Relaxed structures: amorphous Zn49Ga38Sn13 oxide

A learned potential made each cell by melting and quenching, and DFT then relaxed it at 0 K.

A cell of the glass, with its volume free (Ga16O57Sn6Zn21), relaxed in r2SCAN+rVV10:
100
Lattice="10.762 0 0 0 10.762 0 0 0 10.762" pbc="T T T"
Ga 9.501 9.728 0.151
Zn 5.577 6.285 0.276
O 6.074 4.508 0.366
O 8.986 5.839 0.42
O 8.897 0.616 0.495
O 0.846 2.277 0.52
Sn 1.68 6.199 0.692
O 8.559 3.263 0.777
O 2.865 10.254 0.783
O 3.377 2.207 0.874
O 5.991 1.879 1.021
Ga 8.449 7.397 1.271
Zn 9.942 1.853 1.42
O 5.842 9.847 1.55
Ga 2.164 3.462 1.608
O 3.198 5.177 1.568
Zn 4.627 0.65 1.708
O 6.655 7.148 1.669
O 0.581 4.788 1.757
O 9.495 8.865 1.806
Sn 9.309 4.608 2.099
O 1.295 7.489 2.234
Zn 6.879 2.876 2.317
Zn 2.391 9.198 2.447
Ga 5.627 8.386 2.672
O 3.875 8.027 2.838
O 9.214 6.481 2.923
O 9.95 2.906 3.119
O 7.624 4.426 3.225
Zn 3.754 6.06 3.227
O 2.239 2.926 3.378
Ga 0.116 7.029 3.545
Zn 8.667 9.408 3.518
O 4.391 0.915 3.63
O 1.535 10.432 3.73
Zn 7.309 6.294 3.866
O 6.998 8.533 3.89
O 7.328 1.915 4.036
O 5.457 5.959 4.095
Zn 0.717 3.763 4.23
O 9.485 0.096 4.395
Sn 2.603 1.23 4.491
Ga 9.253 1.891 4.63
Zn 5.969 0.684 4.66
O 10.318 8.347 4.702
O 0.311 5.639 4.861
O 3.079 5.531 5.015
Zn 7.16 3.705 5.055
Ga 0.257 10.068 5.083
O 0.505 1.982 5.202
O 7.795 6.777 5.734
Ga 4.771 5.681 5.835
Ga 6.72 8.297 5.808
O 6.846 10.193 5.79
O 3.332 10.306 5.822
O 8.745 2.998 6.064
Ga 1.717 5.905 6.146
Zn 9.617 7.07 6.112
O 4.962 7.667 6.185
O 2.956 2.099 6.305
O 5.835 4.222 6.257
Ga 3.397 8.613 6.582
O 1.865 7.625 6.795
Zn 1.164 2.724 6.853
O 0.611 10.14 6.862
O 5.455 1.177 7.258
O 1.563 4.539 7.376
Sn 3.542 0.616 7.561
Zn 5.612 3.121 7.748
Sn 6.906 10.594 7.738
O 4.09 5.863 7.779
O 6.935 8.563 7.797
Ga 8.898 2.664 7.872
O 10.003 7.247 7.922
O 8.706 0.659 7.97
Ga 10.612 0.265 8.244
O 10.734 2.124 8.277
Zn 5.423 7.181 8.331
O 3.784 9.441 8.258
Zn 0.794 8.167 8.465
Ga 3.008 4.624 8.579
Zn 8.328 7.404 8.692
O 2.148 0.851 8.943
O 7.23 2.808 8.938
O 4.076 3.15 8.918
O 9.424 4.217 8.88
O 6.951 6.126 9.128
O 0.013 9.771 9.603
O 6.284 10.72 9.628
Zn 0.3 3.564 9.669
Sn 7.801 4.54 10.011
O 1.85 4.668 10.081
O 1.878 7.574 10.063
Zn 3.264 8.948 10.097
O 4.998 7.921 10.208
O 8.074 8.541 10.416
Zn 7.331 1.42 10.481
Ga 2.199 1.055 10.744
Zn 4.84 3.103 10.708
Ga 6.3 9.203 10.655

A cell of the glass, with its volume free (Ga16O55Sn5Zn21), relaxed in r2SCAN+rVV10:
97
Lattice="10.522 0 0 0 10.522 0 0 0 10.522" pbc="T T T"
Zn 0.911 2.638 0.007
O 1.451 4.516 0.261
Ga 3.855 0.666 0.435
Zn 8.743 3.892 0.357
Ga 5.36 3.11 0.461
Zn 6.125 6.07 0.513
Sn 0.989 9.936 0.638
Ga 3.077 5.372 0.658
Ga 3.715 8.254 0.724
Zn 8.134 1.339 0.789
O 9.984 8.539 0.837
Zn 7.95 8.993 1.01
O 9.409 5.478 1.108
O 9.87 2.408 1.199
O 7.109 3.036 1.277
O 4.119 4.152 1.532
O 4.886 1.614 1.624
O 2.21 6.586 1.742
Ga 0.647 5.592 1.78
O 2.833 10.181 1.835
O 7.619 0.067 2.105
O 6.559 5.536 2.315
O 4.667 7.93 2.296
O 0.297 10.433 2.465
Zn 8.364 6.249 2.794
O 8.033 8.191 2.939
Ga 7.005 3.807 2.961
Zn 10.037 8.652 3.009
Zn 10.096 2.816 3.105
Zn 3.027 3.908 3.149
O 1.046 4.318 3.219
O 10.321 6.683 3.211
Ga 1.788 0.574 3.384
Ga 4.817 1.532 3.43
Zn 5.079 6.36 3.401
O 8.682 4.089 3.705
Zn 3.941 8.998 3.737
O 3.023 2.034 3.822
Sn 7.179 9.787 3.895
O 5.83 2.942 4.094
O 5.292 10.407 4.055
O 3.744 5.18 4.443
O 0.486 1.687 4.497
O 2.467 9.898 4.593
Sn 0.586 5.628 4.757
O 7.785 0.899 4.934
O 6.612 5.73 4.905
O 10.155 9.213 5.027
O 1.766 7.181 5.207
O 4.516 7.731 5.204
Zn 9.661 0.597 5.386
Zn 5.231 4.279 5.47
Zn 1.907 2.454 5.649
Zn 8.204 4.801 5.596
O 7.373 8.592 5.57
Ga 1.379 8.964 5.682
O 9.604 6.081 5.92
Ga 3.328 6.416 5.918
O 1.394 4.335 6.135
Zn 9.15 7.947 6.153
Sn 6.141 7.191 6.285
Ga 6.85 1.669 6.386
O 8.108 3.165 6.651
O 4.843 5.724 6.873
O 5.514 3.02 6.955
O 2.707 1.612 7.166
O 9.295 0.825 7.306
O 6.001 0.458 7.417
O 1.352 9.367 7.442
O 7.41 5.96 7.576
O 2.57 6.449 7.706
Ga 9.29 2.55 7.977
Ga 4.077 2.465 8.056
O 5.999 8.203 8.141
O 9.013 8.382 8.085
Zn 6.879 4.102 8.224
Sn 1.389 4.808 8.198
Zn 1.566 0.581 8.341
O 0.413 3.076 8.557
Zn 1.489 7.828 8.577
O 3.179 4.014 8.696
Zn 4.355 5.641 8.691
Ga 7.573 7.385 8.712
Ga 9.065 10.114 8.668
O 0.213 6.296 8.858
Ga 5.932 9.974 8.902
O 8.147 2.932 9.345
O 10.487 0.221 9.61
O 4.78 1.86 9.656
O 5.81 4.56 9.793
O 7.606 10.292 9.834
O 2.148 8.595 10.237
O 2.134 1.11 10.305
Zn 9.743 6.929 10.339
O 4.705 9.655 10.278
O 4.26 6.616 10.386
O 7.595 7.275 10.521

A cell of the glass, with its volume free (Ga16O57Sn6Zn21), relaxed in r2SCAN+rVV10:
100
Lattice="10.6793 0 0 0 10.6793 0 0 0 10.6793" pbc="T T T"
O 10.034 6.488 0.335
O 5.862 0.29 0.584
O 3.819 3.108 0.589
Zn 0.434 4.787 0.633
O 6.602 3.084 0.743
Ga 7.077 9.496 0.885
O 3.193 10.64 0.917
O 1.317 2.639 0.959
Sn 7.819 4.627 0.979
O 3.423 7.063 0.963
Zn 5.315 7.159 1.129
Ga 10.191 1.997 1.3
O 9.596 3.848 1.309
O 7.039 6.328 1.603
Ga 9.848 7.683 1.686
O 8.75 9.161 1.805
Ga 1.643 10.005 1.766
O 0.937 8.198 2.139
Ga 4.621 10.6 2.141
O 8.614 1.295 2.231
Ga 2.829 3.526 2.151
O 1.6 5.108 2.223
O 5.673 8.98 2.228
Ga 2.261 6.878 2.313
Zn 5.737 2.963 2.536
O 0.403 0.582 2.587
O 4.37 4.328 2.885
O 7.399 4.069 3.1
O 9.4 6.608 3.177
O 5.241 1.232 3.288
O 2.95 9.957 3.264
Sn 9.141 10.43 3.438
Zn 0.064 4.872 3.53
Zn 7.555 5.962 3.518
O 2.597 2.412 3.641
Zn 8.464 2.681 3.725
O 10.386 3.071 3.839
Ga 0.974 1.764 4.025
O 2.962 7.053 4.035
Zn 4.544 5.718 4.075
Zn 6.065 8.595 4.093
O 7.611 9.615 4.438
O 6.146 6.694 4.461
O 10.567 9.378 4.451
Ga 10.133 7.579 4.646
Zn 4.024 1.575 4.72
O 0.509 6.097 4.912
O 8.684 1.226 5.025
Sn 2.891 9.017 4.965
O 4.748 8.59 5.584
O 0.845 1.313 5.831
Ga 2.125 6.279 5.775
O 3.265 0.08 6.071
O 3.997 5.727 6.114
O 9.155 7.881 6.137
Zn 7.585 10.488 6.119
O 4.441 2.6 6.28
O 1.768 8.068 6.311
Zn 5.815 6.541 6.397
Ga 9.797 1.6 6.462
O 1.827 4.54 6.589
O 7.136 5.075 6.676
Ga 3.648 4.088 6.933
Zn 10.5 9.06 6.897
Zn 8.466 6.378 6.994
Ga 2.094 0.886 7.304
O 9.429 3.209 7.262
Zn 4.603 9.481 7.263
O 9.26 0.119 7.444
O 6.219 10.559 7.462
Zn 5.275 1.636 7.735
O 6.783 7.514 7.82
Sn 0.396 4.131 7.912
Zn 7.631 3.836 8.011
O 10.09 5.839 8.004
O 1.093 10.157 8.078
O 1.205 2.277 8.301
O 3.713 3.973 8.744
Zn 7.166 9.239 8.668
O 3.478 1.193 8.777
O 9.69 8.561 8.827
O 6.51 2.542 8.863
O 3.847 9.107 8.967
Ga 10.55 7.027 9.326
O 1.706 7.283 9.261
Ga 2.051 9.088 9.335
Ga 6.634 6.58 9.426
Sn 9.967 10.505 9.425
O 1.362 4.566 9.663
O 7.802 5.143 9.673
Sn 2.465 2.709 9.872
Zn 3.179 6.124 9.851
Zn 5.305 3.798 10.024
O 5.089 5.787 9.991
O 8.016 10.34 10.031
Zn 4.403 10.616 10.046
O 9.693 1.637 10.218
Zn 7.352 1.531 10.393
O 6.5 8.186 10.376
O 0.847 9.839 10.648

A cell of the glass, with its volume free (Ga16O54Sn5Zn20), relaxed in r2SCAN+rVV10:
95
Lattice="10.4485 0 0 0 10.4485 0 0 0 10.4485" pbc="T T T"
O 9.933 0.342 0.003
O 7.203 4.49 0.15
Sn 3.139 7.495 0.361
O 10.284 5.239 0.483
O 1.298 8.472 0.506
Sn 5.585 9.571 0.54
Zn 3.391 1.854 0.701
O 4.38 5.782 0.724
Zn 6.356 6.105 0.772
Sn 8.95 3.701 0.851
Ga 1.489 4.369 1.063
Sn 10.388 7.068 1.177
Ga 0.518 1.044 1.34
O 7.831 2.048 1.33
O 4.945 0.773 1.445
Zn 5.958 2.579 1.377
O 1.854 6.261 1.626
O 0.305 2.914 1.68
O 4.227 8.511 1.728
O 7.264 9.49 1.836
O 2.903 3.577 2.027
O 2.19 0.851 2.132
Ga 8.138 0.602 2.383
O 8.778 4.653 2.641
O 9.911 0.365 2.748
Zn 4.301 4.756 2.703
O 6.753 6.416 2.658
O 9.499 7.78 2.822
Zn 3.301 9.863 2.776
Ga 7.624 7.991 2.883
O 5.918 3.65 3.1
Zn 2.197 2.339 3.378
Zn 2.147 6.708 3.596
Ga 7.241 4.887 3.719
O 1.927 8.65 3.744
Zn 0.092 9.271 3.724
Zn 9.916 3.697 3.828
O 7.191 0.876 3.945
O 3.892 6.124 3.937
O 0.955 5.276 4.354
O 6.757 8.416 4.505
O 4.263 10.411 4.534
O 0.672 2.5 4.681
Ga 6.068 10.128 4.714
Zn 6.729 2.532 4.751
Zn 5.267 7.076 4.781
O 3.207 2.894 4.973
O 8.3 3.646 5.027
O 6.328 5.496 5.331
Zn 2.765 9.044 5.476
O 9.872 9.912 5.481
Ga 1.879 4.052 5.612
Ga 0.374 1.049 5.826
Ga 3.757 1.329 5.852
Ga 0.127 6.092 5.887
O 2.095 0.372 5.996
O 9.164 7.207 5.997
O 5.446 2.299 6.199
Zn 5.019 4.287 6.257
O 1.462 7.354 6.342
Zn 8.108 9.007 6.349
O 4.145 7.952 6.43
O 6.509 10.197 6.514
O 3.213 4.937 6.661
Zn 7.557 6.178 6.714
O 0.496 4.52 6.809
Zn 9.225 3.486 6.868
Zn 0.178 8.774 6.896
Ga 2.971 6.68 7.186
O 10.239 1.843 7.372
O 4.139 0.628 7.648
O 6.975 7.774 7.631
Ga 5.997 1.06 7.761
O 8.257 4.827 7.798
Zn 5.295 8.776 7.821
O 5.442 4.711 8.199
O 9.079 9.545 8.208
O 1.396 9.299 8.319
O 7.272 2.168 8.392
Ga 7.049 3.96 8.819
Ga 2.808 10.391 8.774
Zn 8.926 1.185 8.905
Zn 0.891 2.705 8.915
O 3.111 6.49 9.018
Ga 7.748 8.476 9.182
O 6.474 10.113 9.213
Sn 3.973 4.608 9.53
O 9.548 2.973 9.574
O 3.957 9.083 9.585
Ga 0.074 9.276 9.624
O 2.073 1.277 9.789
O 2.083 4.03 9.756
O 9.3 7.886 10.148
O 4.788 2.954 10.286
O 6.437 7.804 10.376

A cell of the glass, with its volume free (Ga16O57Sn6Zn21), relaxed in r2SCAN+rVV10:
100
Lattice="10.6428 0 0 0 10.6428 0 0 0 10.6428" pbc="T T T"
Sn 9.767 2.724 0.056
O 10.312 6.377 0.241
O 1.04 3.457 0.282
Zn 1.36 5.34 0.309
O 5.78 4.402 0.631
Ga 5.483 6.328 0.648
O 1.867 8.286 0.703
Zn 8.543 5.727 0.79
O 9.635 9.329 0.812
Zn 3.228 9.84 0.835
O 2.105 0.756 0.918
O 5.384 8.133 1.084
O 6.977 10.213 1.128
O 5.412 1.68 1.277
O 9.025 4.006 1.477
Zn 7.327 8.441 1.832
O 10.313 1.737 1.882
Sn 1.673 2.458 1.923
Ga 5.026 3.345 1.948
O 2.046 5.96 1.952
O 3.269 3.695 2.137
Zn 10.22 10.499 2.296
O 7.722 6.654 2.404
Ga 5.869 0.196 2.494
Ga 1.676 7.682 2.513
O 4.112 10.016 2.55
O 4.977 6.04 2.612
Zn 4.819 8.087 3.051
Ga 9.506 3.421 3.203
Ga 3.25 5.36 3.18
O 1.182 9.558 3.198
O 5.963 3.775 3.481
Ga 6.612 5.527 3.512
O 2.416 1.636 3.647
O 0.691 3.584 3.586
Zn 9.297 6.359 3.554
O 0.221 7.262 3.594
O 6.466 9.116 3.573
Ga 2.712 10.497 3.656
O 3.091 7.446 3.845
O 5.853 1.174 4.048
O 9.237 10.047 4.034
O 8.383 4.817 4.147
O 8.674 2.104 4.19
Ga 6.958 2.575 4.494
Ga 10.467 8.765 4.582
O 3.147 4.518 4.834
Ga 7.643 9.365 5.029
O 8.662 7.72 5.139
Sn 1.884 2.902 5.194
O 6.1 6.242 5.236
O 3.268 10.04 5.359
Zn 4.865 0.532 5.615
Zn 9.445 0.93 5.573
Zn 2.699 8.109 5.597
Zn 4.746 3.813 5.833
O 0.645 1.383 5.9
O 6.613 3.374 6.111
Ga 7.808 6.393 6.078
O 0.893 8.823 6.092
O 3.748 2.127 6.161
O 6.379 10.137 6.212
Zn 1.832 10.596 6.588
O 8.878 9.932 6.7
Ga 5.083 6.692 6.839
O 1.246 3.735 6.937
O 8.899 5.292 7.009
O 8.502 1.694 7.265
O 4.318 5.072 7.299
O 3.576 7.692 7.263
O 6.741 7.174 7.487
Sn 8.054 3.578 7.586
Zn 2.416 5.013 7.604
Zn 10.268 8.96 7.602
Ga 7.354 0.153 7.663
Zn 0.459 2.17 7.918
Zn 3.909 1.654 8.136
O 2.134 0.925 8.182
O 5.856 0.955 8.625
Zn 10.186 5.714 8.703
O 9.497 7.587 8.73
O 6.677 3.945 8.908
O 9.669 3.827 8.964
O 1.602 6.114 8.964
Ga 7.679 7.682 8.985
O 1.076 8.988 9.05
Zn 4.798 4.675 9.182
O 7.421 9.524 9.159
Sn 2.852 7.79 9.26
O 10.327 1.142 9.514
O 4.176 2.897 9.566
O 3.888 9.463 9.688
Zn 1.4 0.282 9.835
O 4.199 6.388 9.891
Sn 6.082 2.38 10.087
Zn 5.732 9.561 10.264
O 7.199 6.634 10.382
O 7.964 1.842 10.471
Ga 0.037 8.157 10.477
Zn 8.533 10.623 10.489

A cell of the glass, with its volume free (Ga16O55Sn5Zn21), relaxed in r2SCAN+rVV10:
97
Lattice="10.5751 0 0 0 10.5751 0 0 0 10.5751" pbc="T T T"
Zn 5.075 8.08 0.045
O 2.389 2.954 0.124
O 6.136 6.489 0.296
O 1.069 7.716 0.28
O 0.636 0.645 0.485
Zn 9.69 7.933 0.515
O 8.015 1.55 0.785
Zn 7.033 10.213 0.813
O 5.555 3.577 0.9
O 3.333 5.74 1.06
O 9.03 9.723 1.055
Zn 3.943 2.5 1.213
Ga 10.153 5.157 1.209
O 3.527 8.711 1.162
Ga 5.165 5.325 1.307
O 4.921 0.925 1.767
O 10.208 3.462 1.802
O 9.269 6.613 1.892
Sn 2.183 7.321 1.898
O 6.165 9.068 2.122
Ga 8.959 2.32 2.245
Ga 4.464 9.771 2.311
O 1.112 5.619 2.46
Ga 9.943 9.735 2.679
O 2.627 2.642 2.803
O 0.917 8.745 2.85
Zn 6.04 1.665 3.073
O 5.579 5.545 3.088
O 9.711 0.932 3.276
O 7.565 2.805 3.424
Ga 1.717 4.171 3.442
O 3.204 7.484 3.639
Zn 9.762 6.892 3.76
Zn 7.046 8.824 3.821
O 3.513 10.251 3.825
Ga 3.146 1.435 4.046
Zn 7.064 4.65 3.969
O 9.008 8.785 4.014
O 6.665 0.187 4.395
Zn 2.148 8.996 4.369
O 0.305 3.562 4.551
O 3.198 4.663 4.553
Sn 4.55 6.399 4.642
Zn 8.114 1.426 4.849
Zn 0.192 1.628 4.769
O 4.832 1.99 4.754
O 8.388 5.686 4.897
O 6.052 7.687 5.019
O 0.326 6.384 5.298
O 1.97 1.522 5.473
Ga 4.368 3.625 5.523
O 5.811 4.722 5.64
Zn 9.78 9.303 5.83
Ga 5.523 0.415 5.863
Sn 9.919 4.727 5.899
O 9.534 0.712 6.028
O 1.165 9.158 5.959
Zn 7.355 6.963 6.228
O 8.408 3.121 6.295
O 3.639 6.673 6.387
Zn 1.778 7.087 6.352
O 4.17 10.292 6.812
O 8.527 8.333 6.935
Ga 1.877 2.722 6.961
Zn 2.2 10.362 7.044
O 3.711 2.975 7.097
O 6.799 0.636 7.182
Zn 7.064 4.367 7.21
O 0.674 4.028 7.345
Sn 8.526 1.521 7.633
O 9.112 5.367 7.699
O 1.333 1.364 8.035
O 6.537 6.161 7.974
Zn 9.797 7.273 8.035
Zn 4.537 6.272 8.051
O 1.074 7.335 8.113
Zn 7.623 9.145 8.51
O 6.479 3.127 8.616
Zn 4.652 10.227 8.705
Ga 4.638 3.042 8.779
O 8.945 10.541 8.853
Ga 9.998 4.249 8.959
O 9.433 2.48 9.148
O 3.869 4.698 9.097
O 2.552 9.904 9.07
O 3.856 7.608 9.198
Ga 2.122 8.127 9.381
O 4.129 1.425 9.521
Ga 7.457 6.165 9.649
O 8.582 7.621 9.555
O 6.153 9.539 9.737
Sn 2.088 1.144 9.853
O 0.617 5.052 10.15
O 8.509 4.749 10.305
Ga 2.455 4.752 10.285
Ga 9.528 0.726 10.412
Zn 7.233 3.199 10.451
